Relaxed structures: amorphous SiO2/HfO2 with an oxide layer of 75% Cs and 25% Ba

Each slab has the added oxide between SiO2 below and HfO2 above. Learned potentials melted, quenched and relaxed it. DFT then relaxed only its middle, for up to 12 steps.

A slab (Ba2Cs6Hf24O101Si24), relaxed in r2SCAN:
157
Lattice="10.5 0 0 0 10.5 0 0 0 31" pbc="T T F"
O 8.546 9.016 5.486
O 9.991 1.163 5.683
O 8.214 6.169 5.716
O 1.482 3.083 6.111
O 9.409 3.753 6.129
Si 7.879 7.685 6.249
Si 9.007 10.452 6.238
O 6.736 4.058 6.312
O 2.165 5.665 6.395
O 6.249 7.796 6.405
O 7.59 0.715 6.454
Si 10.462 2.546 6.472
Si 8.198 4.75 6.559
O 4.088 3.887 6.732
O 3.49 7.952 6.698
Si 2.477 4.132 6.879
O 5.176 10.099 6.921
Si 4.969 8.501 7.143
Si 2.273 7.023 7.293
O 0.841 7.789 7.342
Si 5.566 3.624 7.36
Si 6.334 0.602 7.473
O 9.816 9.944 7.563
O 5.664 2.043 7.673
O 8.616 7.689 7.687
O 10.492 2.224 8.055
Si 10.016 8.405 8.063
O 8.33 4.993 8.175
O 2.137 4.033 8.464
O 4.992 8.235 8.732
O 6.987 0.029 8.838
O 5.89 4.426 8.759
O 2.608 6.528 8.818
O 2.305 1.449 8.951
Si 1.227 2.615 9.044
Si 7.31 4.896 9.439
O 10.285 8.288 9.649
Si 2.566 5.3 9.861
O 3.811 10.198 9.982
Si 4.776 8.921 10.189
O 7.999 3.649 10.275
Si 2.519 0.568 10.354
Si 7.307 10.413 10.433
O 0.947 3.172 10.523
O 3.343 4.086 10.546
O 1.028 10.427 10.483
O 6.765 5.939 10.587
O 8.837 10.027 10.836
O 6.19 9.316 10.906
Si 10.357 9.366 10.889
O 6.935 1.329 11.094
O 3.938 7.932 11.092
O 2.082 6.123 11.16
O 2.923 1.697 11.429
Si 7.225 2.868 11.502
Si 2.317 3.193 11.597
O 5.811 3.695 11.608
Si 6.01 5.287 11.973
Si 3.279 6.845 12.067
O 0.272 8.712 12.298
O 4.557 5.898 12.37
O 7.901 2.903 12.946
O 2.028 3.699 13.016
O 2.461 10.153 13.019
O 7.037 5.386 13.194
O 2.498 7.487 13.293
Cs 10.368 5.792 13.394
Si 1.59 8.913 13.416
Cs 4.813 1.265 13.704
Si 7.351 3.981 14.198
O 5.995 3.513 14.834
Cs 0.19 1.558 14.947
O 0.985 8.86 14.901
O 8.662 4.336 14.988
Cs 7.376 7.266 15.894
O 0.014 6.801 16.3
Si 0.31 8.368 16.387
O 9.457 9.301 16.438
Cs 3.837 5.129 16.806
O 8.364 1.723 17.072
Cs 3.921 10.056 17.205
Ba 9.587 4.417 17.31
O 1.211 2.607 17.531
O 1.319 8.894 17.554
Hf 8.582 0.006 17.811
O 6.582 5.396 17.84
O 6.719 9.553 17.898
Ba 6.483 2.681 18.672
O 10.149 0.028 19.109
Hf 1.462 2.537 19.396
O 2.371 0.544 19.568
O 2.825 4.145 19.567
O 8.263 4.233 19.573
O 0.337 4.311 19.604
O 2.723 7.562 19.615
O 8.109 7.628 19.578
Hf 1.154 9.23 19.644
O 7.711 0.489 19.722
Hf 6.95 5.853 19.68
O 0.214 7.374 19.651
Hf 6.724 9.128 19.898
O 5.58 7.358 20.119
Hf 1.462 5.869 20.196
O 4.789 2.079 20.482
O 5.596 4.649 20.488
O 4.947 9.67 20.713
O 10.435 2.156 20.757
Hf 9.182 0.591 21.114
Hf 3.935 7.778 21.148
Hf 3.625 0.639 21.18
Hf 4.012 3.864 21.182
Hf 9.363 3.974 21.181
Hf 9.361 7.528 21.227
O 10.418 9.343 21.304
O 0.116 5.808 21.648
O 2.975 5.851 21.624
O 8.025 5.856 21.635
O 2.584 9.294 21.624
O 8.113 2.348 21.72
O 2.558 2.356 21.688
O 7.868 9.245 21.652
O 3.88 0.57 23.305
O 9.132 0.572 23.314
O 3.879 4.074 23.307
O 9.129 4.075 23.314
O 3.881 7.572 23.306
O 9.132 7.571 23.313
O 1.352 0.577 23.505
O 6.604 0.579 23.505
O 1.351 4.076 23.502
O 6.603 4.078 23.506
O 1.353 7.576 23.504
O 6.605 7.578 23.507
Hf 2.466 2.328 23.79
Hf 7.718 2.328 23.797
Hf 2.467 5.826 23.79
Hf 7.719 5.827 23.799
Hf 2.468 9.326 23.791
Hf 7.72 9.328 23.798
Hf 5.131 0.576 24.891
Hf 10.384 0.576 24.897
Hf 5.132 4.076 24.891
Hf 10.384 4.076 24.896
Hf 5.132 7.576 24.892
Hf 10.384 7.576 24.896
O 1.03 2.327 25.318
O 3.837 2.325 25.261
O 6.278 2.327 25.319
O 9.088 2.328 25.27
O 1.031 5.825 25.317
O 3.839 5.828 25.262
O 6.278 5.826 25.319
O 9.089 5.828 25.273
O 1.03 9.327 25.317
O 3.838 9.324 25.264
O 6.278 9.329 25.318
O 9.09 9.324 25.271

A slab (Ba2Cs6Hf24O101Si24), relaxed in r2SCAN:
157
Lattice="10.5 0 0 0 10.5 0 0 0 30" pbc="T T F"
O 1.194 2.421 5.017
O 9.444 0.815 5.376
O 3.773 2.955 5.442
O 1.853 4.984 5.399
O 1.628 7.661 5.494
Si 2.246 3.444 5.734
O 3.962 6.274 5.721
O 5.391 8.342 5.65
O 7.312 9.922 5.675
O 5.031 0.62 5.79
Si 0.433 1.247 5.838
O 1.341 10.381 5.795
O 9.752 8.802 5.965
Si 2.404 6.354 6.089
O 6.418 5.698 6.221
Si 0.856 8.887 6.233
Si 8.786 10.09 6.228
Si 4.861 2.137 6.349
Si 5.823 9.786 6.264
O 6.269 3.005 6.361
Si 5.295 6.881 6.364
Si 6.443 4.4 7.213
O 0.125 1.775 7.342
O 2.088 3.343 7.333
O 2.34 6.485 7.718
O 1.108 8.76 7.83
O 8.699 10.322 7.843
O 4.353 1.982 7.9
O 5.719 9.681 7.893
O 5.27 7.155 7.966
O 5.158 4.375 8.209
O 7.704 4.504 8.245
Si 0.986 2.712 8.322
Si 1.553 7.498 8.732
Si 5.941 8.342 8.822
O 0.121 3.906 8.969
Si 4.537 3.1 9.056
O 0.219 6.64 9.093
O 7.548 8.461 9.277
Si 8.391 9.896 9.332
O 1.049 1.747 9.642
O 3.155 3.483 9.796
O 7.367 0.501 9.911
Si 7.798 4.575 9.885
Si 0.138 5.232 9.865
O 9.864 10.026 10.031
O 2.253 7.754 10.148
O 5.507 2.43 10.206
O 5.084 8.479 10.173
O 7.983 3.054 10.433
Si 0.61 0.494 10.537
O 9.137 5.286 10.497
O 6.536 5.39 10.473
O 2.03 10.214 10.62
Si 6.953 1.839 10.686
O 1.327 5.053 10.956
Si 2.778 4.266 11.213
O 3.971 5.38 11.294
Si 2.116 8.802 11.387
Si 5.525 5.471 11.79
Si 5.063 8.446 11.787
O 0.196 0.79 12.101
O 3.497 8.675 12.249
O 7.032 1.433 12.25
O 5.599 7.027 12.333
O 0.75 8.724 12.298
O 6.028 9.561 12.409
O 2.671 3.394 12.515
O 8.664 9.795 12.737
O 5.998 4.458 12.884
Si 10.308 9.952 13.045
Cs 8.527 6.819 13.085
Si 7.205 10.491 13.108
Cs 10.151 3.521 13.295
Ba 4.852 2.395 13.703
O 6.853 0.31 14.596
O 0.093 9.972 14.581
Cs 2.573 5.792 14.678
O 10.182 6.083 15.13
O 4.821 3.37 15.873
Cs 4.665 9.88 16.493
Cs 10.123 1.583 16.608
Ba 10.094 7.817 16.614
O 2.45 4.571 17.236
O 2.763 1.605 17.505
Hf 3.889 3.19 17.52
Cs 7.311 4.888 17.47
O 8.619 7.138 18.709
O 5.612 2.591 18.767
O 8.553 2.668 18.793
O 0.699 6.734 18.897
O 5.824 7.119 18.887
O 8.476 10.141 18.937
O 3.19 9.84 19.037
O 0.708 10.005 19.045
O 5.96 10.109 19.045
O 0.785 2.988 19.073
Hf 1.752 4.914 19.088
Hf 1.954 1.141 19.343
Hf 7.296 1.284 19.413
Hf 7.289 8.441 19.43
O 3.123 6.444 19.471
O 3.369 3.795 19.562
Hf 2.063 8.248 19.662
Hf 9.756 3.113 20.47
O 8.765 4.862 20.462
Hf 9.718 6.583 20.457
Hf 4.817 6.699 20.534
O 3.487 1.335 20.627
Hf 4.821 3.018 20.622
Hf 4.595 10.073 20.571
Hf 9.817 10.11 20.606
O 8.656 1.322 20.924
O 8.669 8.37 20.927
O 0.705 1.255 21.023
O 0.763 4.91 20.957
O 5.629 4.859 20.997
O 3.511 8.358 21.024
O 6.011 1.328 21.065
O 0.698 8.348 21.075
O 6.015 8.393 21.084
O 4.784 3.099 22.712
O 10.034 3.1 22.71
O 4.783 6.602 22.711
O 10.033 6.602 22.709
O 4.783 10.1 22.709
O 10.033 10.102 22.709
O 2.062 3.093 22.907
O 7.312 3.095 22.907
O 2.062 6.592 22.906
O 7.312 6.592 22.908
O 2.062 10.093 22.906
O 7.311 10.093 22.906
Hf 0.948 1.343 23.195
Hf 6.198 1.343 23.194
Hf 0.949 4.843 23.195
Hf 6.199 4.845 23.196
Hf 0.949 8.343 23.193
Hf 6.199 8.343 23.195
Hf 3.534 3.092 24.297
Hf 8.786 3.094 24.296
Hf 3.534 6.593 24.296
Hf 8.785 6.593 24.294
Hf 3.535 10.092 24.294
Hf 8.785 10.093 24.295
O 2.39 1.342 24.721
O 4.83 1.345 24.667
O 7.64 1.343 24.719
O 10.08 1.348 24.668
O 2.389 4.842 24.721
O 4.83 4.847 24.667
O 7.639 4.843 24.723
O 10.08 4.848 24.665
O 2.389 8.342 24.719
O 4.83 8.348 24.668
O 7.64 8.343 24.72
O 10.081 8.348 24.665

A slab (Ba2Cs6Hf24O101Si24), relaxed in r2SCAN:
157
Lattice="10.5 0 0 0 10.5 0 0 0 30" pbc="T T F"
O 4.05 3.231 5.082
O 6.595 4.036 5.155
O 1.349 4.02 5.335
O 7.47 6.649 5.345
O 6.12 1.372 5.492
O 5.039 7.69 5.5
O 3.249 5.728 5.565
Si 5.555 2.891 5.667
O 6.96 9.418 5.702
Si 2.902 4.169 5.815
O 9.084 4.483 5.753
Si 7.578 5.099 5.919
Si 6.583 7.89 5.981
O 8.576 0.774 6.173
Si 0.034 3.964 6.319
Si 3.808 7.034 6.329
Si 7.029 0.372 6.428
O 2.605 8.134 6.439
O 0.008 2.388 6.707
O 0.534 10.145 6.671
Si 9.966 0.881 6.983
O 5.448 2.96 7.273
Si 1.488 8.949 7.324
O 2.979 3.756 7.406
O 0.316 5.029 7.51
O 6.995 5.216 7.454
O 6.71 7.757 7.606
O 4.504 6.445 7.703
O 0.514 7.755 7.88
O 6.599 0.377 8.052
Si 4.164 3.02 8.23
Si 6.077 6.374 8.173
O 2.411 9.719 8.41
O 9.461 0.794 8.513
Si 0.559 6.25 8.521
O 3.743 1.508 8.638
O 2.115 5.967 9.021
Si 7.882 0.657 9.14
Si 2.475 0.654 9.227
O 1.243 1.614 9.184
O 4.118 4.026 9.508
O 7.546 2.083 9.844
O 6.12 6.333 9.766
O 10.163 6.275 9.877
Si 3.027 5.079 10.006
O 8.066 9.979 10.274
Ba 10.265 3.129 10.354
O 0.132 8.956 10.421
O 2.816 0.252 10.791
O 6.129 4.135 11.046
Si 10.497 7.427 11.029
O 3.89 5.978 11.149
O 2.007 4.54 11.198
Si 5.764 5.7 11.228
Si 9.255 9.421 11.243
Si 7.072 2.829 11.285
O 9.115 7.848 11.833
O 6.033 1.73 11.922
O 1.296 6.94 11.856
O 8.394 3.21 12.038
Si 2.326 0.862 12.188
O 0.929 1.748 12.311
Si 2.403 5.784 12.276
O 6.18 6.415 12.515
O 9.542 10.432 12.452
O 3.536 1.719 12.813
Si 5.084 1.954 13.208
O 1.702 10.21 13.184
Si 0.248 0.579 13.377
O 2.699 5.628 13.767
Cs 4.673 8.685 13.811
O 5.348 3.316 14.081
Cs 8.132 4.97 14.396
O 5.503 0.959 14.46
O 10.408 0.934 14.835
Si 5.735 2.334 15.449
Cs 1.65 3.717 15.852
O 7.201 2.549 15.975
O 4.547 2.467 16.504
O 4.899 8.841 17.042
Cs 1.297 9.882 17.02
Cs 7.715 9.519 17.068
O 9.686 4.993 17.166
Cs 4.894 5.978 17.238
Ba 8.563 2.754 18.006
Hf 4.497 2.34 18.521
O 3.266 0.613 18.77
O 5.862 0.612 18.794
O 6.075 3.666 18.821
O 3.138 3.792 18.756
Hf 9.781 6.01 18.785
O 0.643 7.475 18.768
Hf 4.586 9.433 18.799
O 8.281 7.349 18.908
O 3.124 8.118 19.691
O 0.837 0.846 19.919
O 8.223 0.958 19.861
O 0.689 4.635 19.904
O 8.4 4.555 19.922
O 5.77 8.031 19.92
O 4.556 2.219 20.577
Hf 2.634 4.4 20.578
Hf 6.356 4.389 20.632
O 4.524 5.47 20.681
Hf 0.947 7.939 20.658
Hf 2.758 0.835 20.796
Hf 6.248 0.842 20.782
Hf 8.036 7.875 20.815
O 9.755 9.099 20.839
Hf 9.74 0.681 21.025
O 9.835 6.586 21.036
O 4.527 10.103 20.974
Hf 4.274 7.494 21.123
Hf 9.774 4.419 21.366
O 2.139 2.71 21.497
O 6.93 2.701 21.525
O 7.041 6.173 21.513
O 2.122 6.322 21.456
O 1.867 9.601 21.547
O 7.191 9.653 21.524
O 9.942 2.57 21.64
O 3.266 0.914 23.115
O 8.515 0.914 23.108
O 3.264 4.41 23.116
O 8.513 4.411 23.111
O 3.261 7.908 23.11
O 8.511 7.91 23.104
O 0.736 0.913 23.309
O 5.983 0.909 23.306
O 0.733 4.411 23.31
O 5.983 4.408 23.308
O 0.73 7.911 23.299
O 5.981 7.91 23.298
Hf 1.85 2.663 23.6
Hf 7.099 2.66 23.593
Hf 1.847 6.162 23.593
Hf 7.097 6.16 23.587
Hf 1.847 9.66 23.591
Hf 7.097 9.659 23.585
Hf 4.512 0.907 24.7
Hf 9.761 0.909 24.696
Hf 4.511 4.409 24.701
Hf 9.758 4.411 24.699
Hf 4.51 7.908 24.694
Hf 9.758 7.91 24.691
O 0.404 2.661 25.123
O 3.213 2.663 25.079
O 5.656 2.657 25.12
O 8.462 2.662 25.071
O 0.403 6.163 25.117
O 3.212 6.163 25.071
O 5.655 6.161 25.115
O 8.46 6.165 25.067
O 0.405 9.657 25.116
O 3.213 9.659 25.066
O 5.657 9.656 25.116
O 8.462 9.661 25.061

A slab (Ba2Cs6Hf24O101Si24), relaxed in r2SCAN:
157
Lattice="10.5 0 0 0 10.5 0 0 0 30" pbc="T T F"
O 5.556 5.339 5.178
O 2.915 6.08 5.205
O 3.831 10.454 5.218
O 4.749 7.971 5.299
O 6.627 9.704 5.322
O 1.243 9.675 5.453
O 7.293 3.114 5.731
Si 4.431 6.442 5.684
O 9.223 9.119 5.721
O 1.045 4.351 5.839
O 0.517 7.113 5.838
Si 5.069 9.499 5.758
Si 2.395 0.167 6.016
O 1.891 1.73 6.071
O 9.864 2.401 6.142
Si 1.555 5.878 6.095
Si 6.113 4.17 6.177
Si 0.204 8.68 6.229
Si 7.862 9.688 6.399
Si 0.844 2.901 6.575
O 4.822 3.277 6.649
Si 8.362 2.306 6.708
O 8.015 0.734 6.887
O 4.457 6.346 7.298
O 5.171 9.845 7.357
O 6.718 4.893 7.516
O 2.683 10.059 7.503
O 7.599 8.615 7.614
O 1.917 5.953 7.676
O 0.293 8.938 7.836
Si 4.509 2.993 8.229
O 8.348 3.036 8.179
O 0.941 3.118 8.189
Si 4.021 10.445 8.338
O 3.85 1.557 8.428
Si 3.371 5.82 8.361
Si 7.117 3.914 8.759
O 3.652 4.265 8.778
O 5.892 2.898 9.059
O 8.97 7.151 9.07
Si 7.683 8.103 9.121
Si 0.363 9.514 9.335
O 9.822 0.287 9.426
O 10.261 5.221 9.527
Si 0.576 3.832 9.622
O 3.148 6.564 9.785
O 6.578 7.082 9.793
O 4.304 9.712 9.75
O 1.724 10.229 9.866
O 7.623 9.36 10.145
O 7.416 4.602 10.166
Si 10.004 6.697 10.318
O 0.05 8.326 10.382
O 10.172 2.758 10.494
O 1.866 4.299 10.525
Si 9.748 1.21 10.75
Si 7.239 6.05 10.874
Si 2.314 5.799 10.978
Si 1.964 0.527 11.284
O 2.545 1.957 11.338
O 8.227 1.121 11.36
O 0.893 6.427 11.448
Si 4.437 9.544 11.363
O 8.74 6.423 11.463
Si 7.396 10.142 11.542
O 5.767 10.445 11.717
O 0.341 0.597 11.87
O 4.713 8.058 11.938
Cs 4.986 2.92 12.001
O 6.139 5.857 12.053
O 3.021 9.987 12.072
O 3.39 5.763 12.211
Si 4.771 6.594 12.649
O 7.969 9.515 12.866
Cs 0.296 4.152 13.274
Cs 10.485 8.476 13.505
O 4.896 6.554 14.22
Ba 8.399 1.435 14.371
O 6.056 2.115 14.6
Cs 6.468 8.802 15.314
Ba 6.373 4.763 15.569
O 8.914 3.542 15.748
Cs 1.537 1.324 15.795
O 9.15 10.258 15.994
O 4.101 0.041 16.338
Hf 5.225 1.691 16.304
O 3.985 3.225 16.376
Cs 3.081 6.93 16.422
O 7.009 2.086 17.325
Hf 8.87 3.422 17.698
O 7.893 5.324 17.741
O 5.373 5.018 17.878
O 10.382 4.987 17.949
O 8.012 8.314 17.882
O 0.048 8.429 17.901
O 5.402 8.681 17.89
Hf 9.162 10.036 17.888
O 9.954 1.612 17.998
O 4.693 1.586 18.391
Hf 3.926 3.719 18.381
Hf 9.207 6.756 18.416
Hf 3.99 10.006 18.356
O 2.011 0.134 18.737
O 2.798 5.348 18.686
O 2.961 8.321 18.876
O 2.1 2.956 18.959
O 7.603 0.005 19.167
Hf 6.475 1.669 19.434
Hf 0.789 1.565 19.538
O 7.665 3.328 19.46
Hf 1.134 4.85 19.518
Hf 6.555 5.184 19.499
Hf 6.543 8.488 19.469
Hf 1.227 8.699 19.525
O 0.227 6.786 19.924
O 7.935 6.771 19.901
O 5.148 3.473 20.022
O 5.393 6.833 20.034
O 5.183 10.2 20.031
O 10.323 10.235 19.988
O 10.345 3.318 20.078
O 1.146 1.558 21.658
O 6.396 1.558 21.656
O 1.148 5.058 21.66
O 6.398 5.059 21.658
O 1.151 8.553 21.663
O 6.398 8.556 21.659
O 3.87 1.566 21.852
O 9.119 1.557 21.85
O 3.869 5.068 21.854
O 9.12 5.061 21.854
O 3.87 8.563 21.854
O 9.122 8.557 21.853
Hf 4.985 3.316 22.14
Hf 10.235 3.309 22.141
Hf 4.987 6.815 22.142
Hf 10.239 6.809 22.145
Hf 4.985 10.314 22.14
Hf 10.236 10.308 22.141
Hf 2.399 1.564 23.242
Hf 7.647 1.557 23.241
Hf 2.399 5.064 23.246
Hf 7.65 5.058 23.243
Hf 2.402 8.562 23.247
Hf 7.651 8.557 23.243
O 1.103 3.314 23.616
O 6.354 3.312 23.614
O 1.108 6.809 23.621
O 6.358 6.809 23.616
O 1.104 10.314 23.616
O 6.352 10.312 23.615
O 3.546 3.315 23.666
O 8.795 3.306 23.664
O 3.551 6.816 23.673
O 8.8 6.809 23.671
O 3.546 10.315 23.665
O 8.795 10.308 23.665

A slab (Ba2Cs6Hf24O101Si24), relaxed in r2SCAN:
157
Lattice="10.5 0 0 0 10.5 0 0 0 30" pbc="T T F"
O 7.792 6.409 5.189
O 9.318 0.576 5.303
O 6.5 4.325 5.342
O 5.131 6.697 5.297
O 0.735 9.336 5.327
O 4.4 3.028 5.379
O 9.634 3.344 5.473
O 7.236 1.981 5.628
O 1.735 3.892 5.564
O 2.828 7.731 5.586
O 10.344 5.91 5.68
Si 6.416 5.857 5.764
Si 5.953 2.95 5.944
O 9.013 8.357 5.943
Si 8.843 1.992 5.963
Si 9.833 9.723 6.039
Si 0.259 4.372 6.084
Si 9.035 6.769 6.145
Si 2.049 9.017 6.184
Si 3.193 3.701 6.293
O 2.794 10.474 6.292
Si 3.943 6.858 6.4
O 3.531 5.275 6.774
O 3.059 2.506 7.415
O 6.294 5.914 7.393
O 9.304 1.963 7.532
O 5.747 2.725 7.533
Si 2.815 0.906 7.644
O 4.352 7.884 7.636
O 9.842 10.011 7.639
O 0.318 4.396 7.711
O 8.743 6.346 7.717
O 1.593 8.544 7.667
O 1.346 0.961 8.335
Si 10.226 0.905 8.366
O 3.918 0.04 8.53
Si 7.461 5.685 8.495
O 7.516 4.09 8.812
O 1.492 6.389 8.825
Si 4.18 8.927 8.857
Si 6.245 3.118 9.028
Si 0.693 5.019 9.136
Si 1.436 7.962 9.316
O 5.571 8.905 9.689
O 9.639 0.847 9.842
O 7.23 6.531 9.836
O 2.962 8.44 9.839
O 0.276 9.06 9.815
O 6.659 1.773 9.851
O 5.232 3.939 10.035
O 9.882 5.447 10.021
O 1.443 3.972 10.157
O 8.153 9.291 10.527
Si 9.662 9.909 10.598
Si 6.59 9.104 10.917
O 0.991 7.244 11.132
Cs 2.664 0.483 11.41
Si 6.64 1.465 11.443
Si 10.335 6.183 11.417
Si 7.396 6.458 11.438
O 10.326 2.562 11.726
Si 1.064 3.621 11.745
Si 5.42 4.158 11.675
O 6.048 10.45 11.69
O 6.836 5.026 11.928
O 6.518 7.788 11.911
O 8.896 6.696 12.037
O 10.073 10.378 12.118
O 8.034 1.493 12.188
O 5.693 2.572 12.176
O 0.443 5.023 12.406
Si 9.606 1.432 12.632
O 2.208 2.988 12.608
O 4.356 4.806 12.604
Cs 3.232 7.353 12.982
O 9.737 1.562 14.188
Ba 3.933 2.504 14.412
O 3.982 10.407 14.896
Cs 7.221 0.42 15.138
Cs 6.06 5.605 15.249
Cs 10.499 4.133 15.282
Cs 0.852 10.212 15.45
O 2.148 2.557 16.157
O 5.855 2.934 16.237
O 5.74 8.283 16.519
Hf 4.15 9.565 16.607
O 2.714 8.165 16.658
Ba 9.31 7.335 17.413
O 5.199 0.455 17.849
O 2.756 0.146 17.936
Hf 2.19 2.133 17.99
Hf 5.761 2.37 18.032
O 9.026 4.308 18.026
O 7.237 6.096 17.963
O 0.32 1.121 18.103
O 0.915 6.183 18.071
O 4.186 6.138 18.172
O 7.718 1.581 18.326
Hf 5.887 7.482 18.359
O 0.473 8.783 18.442
Hf 2.31 7.613 18.533
O 3.863 3.131 18.671
Hf 9.516 2.548 18.808
O 4.321 8.647 18.859
O 7.375 8.841 18.924
O 0.973 3.423 18.96
O 6.126 3.832 19.465
Hf 7.48 0.086 19.717
Hf 4.307 4.922 19.688
Hf 7.759 5.028 19.66
Hf 0.463 5.154 19.731
Hf 0.765 10.277 19.674
Hf 3.908 10.391 19.7
O 9.321 6.355 20.133
O 2.316 9.024 20.127
O 9.364 0.754 20.199
O 5.732 0.908 20.249
O 2.304 1.149 20.198
O 2.378 6.012 20.171
O 5.868 6.294 20.216
O 9.225 3.655 20.404
O 0.573 5.098 21.857
O 4.073 5.099 21.857
O 7.574 5.098 21.859
O 0.573 10.346 21.865
O 4.07 10.347 21.865
O 7.571 10.348 21.867
O 0.573 2.373 22.055
O 4.069 2.373 22.052
O 7.571 2.374 22.055
O 0.572 7.625 22.055
O 4.077 7.626 22.054
O 7.576 7.627 22.051
Hf 2.321 1.256 22.347
Hf 5.82 1.259 22.345
Hf 9.321 1.258 22.346
Hf 2.325 6.51 22.338
Hf 5.826 6.51 22.338
Hf 9.323 6.509 22.341
Hf 0.574 3.845 23.442
Hf 4.072 3.846 23.441
Hf 7.572 3.846 23.442
Hf 0.573 9.093 23.449
Hf 4.075 9.093 23.448
Hf 7.574 9.094 23.448
O 2.321 5.138 23.81
O 5.823 5.141 23.812
O 9.325 5.139 23.814
O 2.32 10.386 23.823
O 5.818 10.39 23.821
O 9.324 10.389 23.821
O 2.323 2.696 23.872
O 5.82 2.7 23.867
O 9.321 2.698 23.87
O 2.325 7.944 23.868
O 5.827 7.947 23.87
O 9.321 7.945 23.873

A slab (Ba2Cs6Hf24O101Si24), relaxed in r2SCAN:
157
Lattice="10.5 0 0 0 10.5 0 0 0 30" pbc="T T F"
O 3.676 7.601 5.121
O 5.307 5.463 5.336
O 3.082 10.198 5.254
O 2.122 2.226 5.417
O 2.661 4.949 5.411
O 0.123 4.007 5.612
O 5.762 9.239 5.627
Si 3.829 6.07 5.718
O 0.396 0.261 5.845
Si 4.127 9.036 5.8
O 7.866 4.524 5.87
O 7.292 7.121 5.861
O 8.358 9.813 5.924
Si 1.979 0.696 5.993
O 8.884 2.026 5.97
Si 1.704 3.715 5.974
Si 6.698 5.622 6.217
Si 9.169 3.607 6.295
Si 7.172 8.71 6.293
Si 9.377 0.523 6.423
O 3.804 6.419 7.301
O 4.008 9.13 7.416
Cs 1.175 8.078 7.492
O 2.336 0.606 7.588
O 1.901 3.538 7.577
O 6.119 5.39 7.768
O 9.402 3.874 7.88
O 7.287 8.563 7.927
O 9.405 0.626 8.05
O 8.967 6.445 8.164
Si 3.455 10.267 8.412
Si 4.685 5.792 8.492
Si 9.754 5.168 8.785
O 0.86 5.498 8.837
Si 8.414 7.812 8.838
O 4.608 0.813 8.934
O 3.7 4.588 8.944
Si 2.098 4.353 8.957
O 9.513 8.918 9.264
Si 9.031 0.004 9.487
O 7.441 0.228 9.499
O 2.675 9.49 9.53
O 4.798 6.678 9.79
Si 5.893 0.489 9.979
O 7.504 7.562 10.186
O 9.196 4.95 10.267
O 1.868 3.841 10.47
O 9.879 0.568 10.726
O 6.125 1.932 10.691
O 5.609 9.579 10.774
O 5.412 4.537 11.271
Si 4.756 6.016 11.296
Si 6.63 8.352 11.39
O 9.956 2.95 11.747
Si 5.49 2.96 11.76
Si 9.62 4.513 11.774
O 3.17 5.834 11.772
O 4.009 2.361 11.945
Si 1.973 4.702 11.874
Si 10.418 1.43 12.013
O 1.546 1.377 12.082
O 0.5 5.379 12.105
O 5.536 7.209 12.051
Cs 2.603 9.041 12.099
O 7.518 8.918 12.528
O 8.438 4.808 12.809
Si 2.741 2.134 12.956
O 6.438 2.973 13.053
O 2.217 3.715 13.123
O 9.835 0.877 13.398
Si 7.518 3.901 13.889
O 3.164 1.442 14.279
Cs 9.185 7.786 14.408
O 8.566 2.866 14.571
Si 9.153 1.355 14.849
Cs 5.572 9.807 14.785
O 6.782 4.88 14.87
O 8.035 0.269 15.254
Cs 3.772 4.001 15.983
O 10.159 1.314 16.087
Cs 2.125 10.306 16.412
O 10.212 8.968 17.14
Ba 7.074 5.831 17.181
O 7.239 8.756 17.153
Hf 8.666 10.174 17.211
Ba 0.055 2.933 18.254
O 8.266 1.372 18.465
O 2.215 1.575 18.713
O 5.361 4.214 18.836
O 2.22 4.301 18.791
O 8.353 4.268 18.767
O 1.81 6.983 18.82
O 5.215 6.952 18.783
O 8.775 6.952 18.802
O 5.26 1.711 18.917
O 1.844 9.427 19.032
O 5.157 9.44 18.993
Hf 0.065 8.194 19.173
O 8.738 9.456 19.164
Hf 6.956 2.841 19.343
Hf 6.938 8.272 19.258
Hf 3.584 2.865 19.408
Hf 3.5 8.125 19.408
O 10.491 1.422 20.324
Hf 1.759 0.391 20.423
Hf 1.739 5.507 20.377
Hf 8.829 5.539 20.401
Hf 5.242 0.315 20.496
Hf 8.817 0.41 20.539
Hf 5.281 5.562 20.452
O 0.031 6.733 20.594
O 7.004 6.683 20.582
O 7.052 1.481 20.807
O 0.019 4.273 20.802
O 3.529 6.682 20.754
O 3.529 1.474 20.878
O 6.973 4.158 20.94
O 0.043 9.443 20.901
O 6.929 9.445 20.914
O 3.592 4.183 20.958
O 3.538 9.435 20.955
O 1.772 0.096 22.583
O 5.272 0.099 22.578
O 8.763 0.098 22.58
O 1.774 5.348 22.588
O 8.765 5.349 22.591
O 5.276 5.351 22.589
O 1.776 2.819 22.776
O 5.273 2.822 22.782
O 8.771 2.822 22.779
O 1.775 8.069 22.779
O 5.278 8.069 22.782
O 8.774 8.069 22.779
Hf 0.024 3.936 23.068
Hf 3.525 3.935 23.07
Hf 7.022 3.939 23.073
Hf 0.023 9.184 23.064
Hf 3.527 9.183 23.063
Hf 7.024 9.185 23.063
Hf 1.774 1.346 24.166
Hf 5.272 1.345 24.166
Hf 8.77 1.348 24.165
Hf 1.775 6.599 24.171
Hf 5.276 6.598 24.176
Hf 8.773 6.599 24.175
O 3.526 0.049 24.536
O 0.017 0.051 24.536
O 7.019 0.052 24.537
O 0.025 5.302 24.543
O 3.525 5.301 24.545
O 0.025 2.492 24.588
O 3.521 2.491 24.595
O 7.022 2.494 24.596
O 7.021 5.302 24.553
O 0.025 7.744 24.594
O 3.525 7.743 24.593
O 7.027 7.747 24.598
